Relaxed surfaces of ScTi4N6 (C2/m)

Miller indices refer to the conventional cell with roughly a = 5.2 Å, b = 9.0 Å, c = 5.2 Å, beta = 109.5°. A slab's termination, or an adsorbate's site, needn't be the most stable one. Unless it was free, the lattice is the bulk crystal's, which may come from another functional.

A (10-1) slab (24 N, 4 Sc and 16 Ti atoms), relaxed in r2SCAN:
44
Lattice="5.9531 0 0 0 9.0947 0 0 0 21.3154" pbc="T T F"
N 2.95 0 7.333
Sc 4.448 4.547 7.323
N 0.004 0 7.482
N 3.024 2.83 7.533
N 5.872 2.834 7.525
N 3.024 6.265 7.533
N 5.872 6.26 7.525
Ti 1.527 1.531 7.626
Ti 1.527 7.564 7.626
Ti 4.421 1.452 7.676
Ti 4.421 7.643 7.676
N 4.455 4.547 9.417
Ti 0.001 3.114 9.508
Ti 0.001 5.981 9.508
Sc 0.044 0 9.626
N 1.47 1.636 9.557
N 4.498 1.614 9.62
Ti 2.979 3.069 9.586
N 1.491 4.547 9.602
Ti 2.979 6.026 9.586
N 1.47 7.459 9.557
N 4.498 7.481 9.62
N 0.011 0 11.713
Ti 4.476 1.478 11.73
N 2.957 2.934 11.696
Sc 1.458 4.547 11.689
N 2.957 6.161 11.696
Ti 4.476 7.616 11.73
Ti 1.501 1.434 11.807
N 0.031 2.912 11.758
N 0.031 6.183 11.758
Ti 1.501 7.661 11.807
N 3 0 11.898
Ti 3.034 3.096 13.64
Ti 3.034 5.999 13.64
Ti 5.928 3.016 13.689
Ti 5.928 6.078 13.689
N 1.583 1.713 13.79
N 4.431 1.718 13.782
N 1.498 4.547 13.834
N 1.583 7.382 13.79
N 4.431 7.377 13.782
Sc 3.007 0 13.993
N 4.505 4.547 13.982

A (10-1) slab with H added as an adsorbate (1 H, 24 N, 4 Sc and 16 Ti atoms), relaxed in r2SCAN with the first 22 atoms held:
45
Lattice="5.9531 0 0 0 9.0947 0 0 0 21.3154" pbc="T T F"
N 2.95 0 6.083
Sc 4.448 4.547 6.073
N 0.004 0 6.232
N 3.024 2.83 6.283
N 5.872 2.834 6.275
N 3.024 6.265 6.283
N 5.872 6.26 6.275
Ti 1.527 1.531 6.376
Ti 4.421 1.452 6.426
Ti 1.527 7.564 6.376
Ti 4.421 7.643 6.426
N 4.455 4.547 8.167
N 1.47 1.636 8.307
Ti 0.001 3.114 8.258
Ti 2.979 3.069 8.336
Ti 0.001 5.981 8.258
Ti 2.979 6.026 8.336
N 1.47 7.459 8.307
Sc 0.044 0 8.376
N 4.498 1.614 8.37
N 1.491 4.547 8.352
N 4.498 7.481 8.37
Ti 1.499 1.432 10.433
Sc 1.468 4.545 10.437
N 2.969 6.153 10.44
Ti 4.5 7.616 10.443
N 0.019 0.006 10.477
Ti 4.476 1.486 10.464
N 0.026 2.926 10.496
N 2.943 2.926 10.484
N 0.048 6.191 10.508
Ti 1.521 7.673 10.5
N 3.008 0.002 10.629
Ti 3.011 3.075 12.422
Ti 5.843 3.11 12.413
Ti 3.055 5.996 12.365
Ti 0.045 6.142 12.434
N 4.43 1.721 12.556
N 1.464 4.55 12.586
N 1.595 7.391 12.557
N 4.444 7.367 12.554
N 1.527 1.643 12.661
N 4.446 4.505 12.714
Sc 3.095 9.042 12.717
H 0.865 0.972 13.061

A (10-1) slab with H added as an adsorbate (1 H, 24 N, 4 Sc and 16 Ti atoms), relaxed in r2SCAN with the first 22 atoms held:
45
Lattice="5.9531 0 0 0 9.0947 0 0 0 21.3154" pbc="T T F"
N 2.95 0 6.083
Sc 4.448 4.547 6.073
N 0.004 0 6.232
N 3.024 2.83 6.283
N 5.872 2.834 6.275
N 3.024 6.265 6.283
N 5.872 6.26 6.275
Ti 1.527 1.531 6.376
Ti 4.421 1.452 6.426
Ti 1.527 7.564 6.376
Ti 4.421 7.643 6.426
N 4.455 4.547 8.167
N 1.47 1.636 8.307
Ti 0.001 3.114 8.258
Ti 2.979 3.069 8.336
Ti 0.001 5.981 8.258
Ti 2.979 6.026 8.336
N 1.47 7.459 8.307
Sc 0.044 0 8.376
N 4.498 1.614 8.37
N 1.491 4.547 8.352
N 4.498 7.481 8.37
Sc 1.454 4.547 10.444
N 0.023 0 10.471
Ti 1.515 1.422 10.458
Ti 4.488 1.468 10.46
N 0.034 2.914 10.521
N 2.968 2.947 10.456
N 2.968 6.147 10.456
N 0.034 6.18 10.521
Ti 4.488 7.626 10.461
Ti 1.515 7.672 10.458
N 2.998 0 10.622
Ti 0.042 2.917 12.436
Ti 3.002 3.046 12.373
Ti 3.002 6.048 12.373
Ti 0.042 6.176 12.436
N 4.429 1.71 12.546
N 4.429 7.384 12.546
N 1.587 1.714 12.585
N 1.496 4.547 12.586
N 1.587 7.38 12.585
Sc 3.024 -0.001 12.722
N 4.499 4.547 13.002
H 4.51 4.547 14.03

A (10-1) slab with Cl added as an adsorbate (1 Cl, 24 N, 4 Sc and 16 Ti atoms), relaxed in r2SCAN with the first 22 atoms held:
45
Lattice="5.9531 0 0 0 9.0947 0 0 0 21.3154" pbc="T T F"
N 2.95 0 6.083
Sc 4.448 4.547 6.073
N 0.004 0 6.232
N 3.024 2.83 6.283
N 5.872 2.834 6.275
N 3.024 6.265 6.283
N 5.872 6.26 6.275
Ti 1.527 1.531 6.376
Ti 4.421 1.452 6.426
Ti 1.527 7.564 6.376
Ti 4.421 7.643 6.426
N 4.455 4.547 8.167
N 1.47 1.636 8.307
Ti 0.001 3.114 8.258
Ti 2.979 3.069 8.336
Ti 0.001 5.981 8.258
Ti 2.979 6.026 8.336
N 1.47 7.459 8.307
Sc 0.044 0 8.376
N 4.498 1.614 8.37
N 1.491 4.547 8.352
N 4.498 7.481 8.37
N 2.951 2.925 10.447
Sc 1.457 4.547 10.438
N 2.951 6.169 10.447
N 0 0 10.457
Ti 4.46 1.46 10.522
N 0.035 2.911 10.508
N 0.035 6.184 10.508
Ti 4.46 7.635 10.522
N 2.993 0 10.648
Ti 1.516 1.423 10.609
Ti 1.516 7.671 10.609
Ti 5.924 3.025 12.44
Ti 3.032 3.1 12.414
Ti 3.032 5.994 12.414
Ti 5.924 6.069 12.44
N 1.569 1.737 12.518
N 4.432 1.742 12.489
N 1.569 7.357 12.518
N 4.432 7.352 12.489
N 1.497 4.547 12.568
N 4.497 4.547 12.721
Sc 2.995 0 12.98
Cl 3.062 0.002 15.308

A (10-1) slab with Cl added as an adsorbate (1 Cl, 24 N, 4 Sc and 16 Ti atoms), relaxed in r2SCAN with the first 22 atoms held:
45
Lattice="5.9531 0 0 0 9.0947 0 0 0 21.3154" pbc="T T F"
N 2.95 0 6.083
Sc 4.448 4.547 6.073
N 0.004 0 6.232
N 3.024 2.83 6.283
N 5.872 2.834 6.275
N 3.024 6.265 6.283
N 5.872 6.26 6.275
Ti 1.527 1.531 6.376
Ti 4.421 1.452 6.426
Ti 1.527 7.564 6.376
Ti 4.421 7.643 6.426
N 4.455 4.547 8.167
N 1.47 1.636 8.307
Ti 0.001 3.114 8.258
Ti 2.979 3.069 8.336
Ti 0.001 5.981 8.258
Ti 2.979 6.026 8.336
N 1.47 7.459 8.307
Sc 0.044 0 8.376
N 4.498 1.614 8.37
N 1.491 4.547 8.352
N 4.498 7.481 8.37
N 0.012 0.016 10.447
N 2.94 6.217 10.365
Ti 4.491 1.462 10.506
N 0.049 2.914 10.525
N 2.967 2.933 10.451
Sc 1.522 4.599 10.463
N 0.027 6.182 10.533
Ti 4.411 7.565 10.514
Ti 1.507 1.438 10.58
Ti 1.516 7.648 10.614
N 2.997 9.086 10.697
Ti 5.948 3.03 12.444
Ti 3.057 3.113 12.397
Ti 5.89 6.072 12.448
N 1.593 1.72 12.543
N 4.438 1.721 12.527
N 1.533 7.395 12.529
N 4.407 7.361 12.507
N 1.504 4.543 12.594
N 4.497 4.548 12.746
Sc 2.996 0.006 12.807
Ti 2.991 6.012 12.852
Cl 2.918 6.327 15.132

A (10-1) slab (24 N, 4 Sc and 16 Ti atoms), relaxed in HSE06+D4 with the first 22 atoms held:
44
Lattice="5.9531 0 0 0 9.0947 0 0 0 21.3154" pbc="T T F"
N 2.95 0 6.083
Sc 4.448 4.547 6.073
N 0.004 0 6.232
N 3.024 2.83 6.283
N 5.872 2.834 6.275
N 3.024 6.265 6.283
N 5.872 6.26 6.275
Ti 1.527 1.531 6.376
Ti 4.421 1.452 6.426
Ti 1.527 7.564 6.376
Ti 4.421 7.643 6.426
N 4.455 4.547 8.167
N 1.47 1.636 8.307
Ti 0.001 3.114 8.258
Ti 2.979 3.069 8.336
Ti 0.001 5.981 8.258
Ti 2.979 6.026 8.336
N 1.47 7.459 8.307
Sc 0.044 0 8.376
N 4.498 1.614 8.37
N 1.491 4.547 8.352
N 4.498 7.481 8.37
N 0.005 0 10.436
Ti 4.477 1.465 10.435
N 2.951 2.929 10.399
Sc 1.457 4.547 10.402
N 2.951 6.166 10.399
Ti 4.477 7.629 10.435
Ti 1.504 1.43 10.51
N 0.034 2.906 10.464
N 0.034 6.189 10.464
Ti 1.504 7.665 10.51
N 2.999 0 10.606
Ti 3.031 3.091 12.319
Ti 3.031 6.003 12.319
Ti 5.919 3.022 12.368
Ti 5.919 6.073 12.368
N 1.593 1.723 12.474
N 4.429 1.736 12.47
N 1.505 4.547 12.524
N 1.593 7.372 12.474
N 4.429 7.358 12.47
N 4.517 4.547 12.639
Sc 3.004 0 12.677

A (10-1) slab with H added as an adsorbate (1 H, 24 N, 4 Sc and 16 Ti atoms), relaxed in HSE06+D4 with the first 22 atoms held:
45
Lattice="5.9531 0 0 0 9.0947 0 0 0 21.3154" pbc="T T F"
N 2.95 0 6.083
Sc 4.448 4.547 6.073
N 0.004 0 6.232
N 3.024 2.83 6.283
N 5.872 2.834 6.275
N 3.024 6.265 6.283
N 5.872 6.26 6.275
Ti 1.527 1.531 6.376
Ti 4.421 1.452 6.426
Ti 1.527 7.564 6.376
Ti 4.421 7.643 6.426
N 4.455 4.547 8.167
N 1.47 1.636 8.307
Ti 0.001 3.114 8.258
Ti 2.979 3.069 8.336
Ti 0.001 5.981 8.258
Ti 2.979 6.026 8.336
N 1.47 7.459 8.307
Sc 0.044 0 8.376
N 4.498 1.614 8.37
N 1.491 4.547 8.352
N 4.498 7.481 8.37
Ti 1.497 1.428 10.391
Ti 4.479 1.476 10.419
N 2.939 2.922 10.436
Sc 1.465 4.542 10.402
N 2.968 6.156 10.394
Ti 4.509 7.631 10.401
Ti 1.527 7.681 10.441
N 0.012 0.004 10.454
N 0.026 2.922 10.453
N 0.057 6.199 10.462
N 3.008 0 10.585
Ti 3.009 3.069 12.35
Ti 5.827 3.121 12.345
Ti 3.064 5.999 12.294
Ti 0.067 6.156 12.366
N 4.422 1.738 12.494
N 1.451 4.555 12.527
N 4.438 7.348 12.493
N 1.603 7.381 12.494
N 1.534 1.653 12.598
N 4.436 4.491 12.624
Sc 3.095 9.038 12.65
H 0.877 0.999 13.028

A (10-1) slab with H added as an adsorbate (1 H, 24 N, 4 Sc and 16 Ti atoms), relaxed in HSE06+D4 with the first 22 atoms held:
45
Lattice="5.9531 0 0 0 9.0947 0 0 0 21.3154" pbc="T T F"
N 2.95 0 6.083
Sc 4.448 4.547 6.073
N 0.004 0 6.232
N 3.024 2.83 6.283
N 5.872 2.834 6.275
N 3.024 6.265 6.283
N 5.872 6.26 6.275
Ti 1.527 1.531 6.376
Ti 4.421 1.452 6.426
Ti 1.527 7.564 6.376
Ti 4.421 7.643 6.426
N 4.455 4.547 8.167
N 1.47 1.636 8.307
Ti 0.001 3.114 8.258
Ti 2.979 3.069 8.336
Ti 0.001 5.981 8.258
Ti 2.979 6.026 8.336
N 1.47 7.459 8.307
Sc 0.044 0 8.376
N 4.498 1.614 8.37
N 1.491 4.547 8.352
N 4.498 7.481 8.37
N 0.016 0 10.445
Ti 1.517 1.413 10.41
Ti 4.493 1.453 10.419
N 2.964 2.945 10.41
Sc 1.451 4.547 10.409
N 2.964 6.149 10.409
Ti 4.493 7.641 10.42
Ti 1.517 7.681 10.41
N 0.038 2.909 10.478
N 0.038 6.185 10.478
N 2.996 0 10.583
Ti 3.003 3.042 12.304
Ti 3.003 6.051 12.304
Ti 0.044 2.912 12.366
Ti 0.044 6.182 12.366
N 1.593 1.722 12.519
N 4.426 1.725 12.482
N 1.501 4.547 12.524
N 1.593 7.372 12.519
N 4.426 7.368 12.483
Sc 3.021 -0.001 12.659
N 4.506 4.547 12.905
H 4.515 4.547 13.931

A (10-1) slab with Cl added as an adsorbate (1 Cl, 24 N, 4 Sc and 16 Ti atoms), relaxed in HSE06+D4 with the first 22 atoms held:
45
Lattice="5.9531 0 0 0 9.0947 0 0 0 21.3154" pbc="T T F"
N 2.95 0 6.083
Sc 4.448 4.547 6.073
N 0.004 0 6.232
N 3.024 2.83 6.283
N 5.872 2.834 6.275
N 3.024 6.265 6.283
N 5.872 6.26 6.275
Ti 1.527 1.531 6.376
Ti 4.421 1.452 6.426
Ti 1.527 7.564 6.376
Ti 4.421 7.643 6.426
N 4.455 4.547 8.167
N 1.47 1.636 8.307
Ti 0.001 3.114 8.258
Ti 2.979 3.069 8.336
Ti 0.001 5.981 8.258
Ti 2.979 6.026 8.336
N 1.47 7.459 8.307
Sc 0.044 0 8.376
N 4.498 1.614 8.37
N 1.491 4.547 8.352
N 4.498 7.481 8.37
N 5.952 0 10.429
N 2.948 2.918 10.4
Sc 1.459 4.547 10.4
N 2.948 6.176 10.4
Ti 4.458 1.452 10.476
N 0.038 2.905 10.46
N 0.038 6.189 10.46
Ti 4.458 7.643 10.476
N 2.996 0 10.604
Ti 1.518 1.423 10.561
Ti 1.517 7.672 10.561
Ti 3.033 3.101 12.344
Ti 3.032 5.993 12.344
N 1.574 1.753 12.446
N 4.43 1.762 12.425
Ti 5.918 3.031 12.367
Ti 5.918 6.064 12.367
N 1.574 7.342 12.446
N 4.43 7.333 12.425
N 1.498 4.547 12.51
N 4.5 4.547 12.623
Sc 2.993 0 12.9
Cl 3.046 0.002 15.221
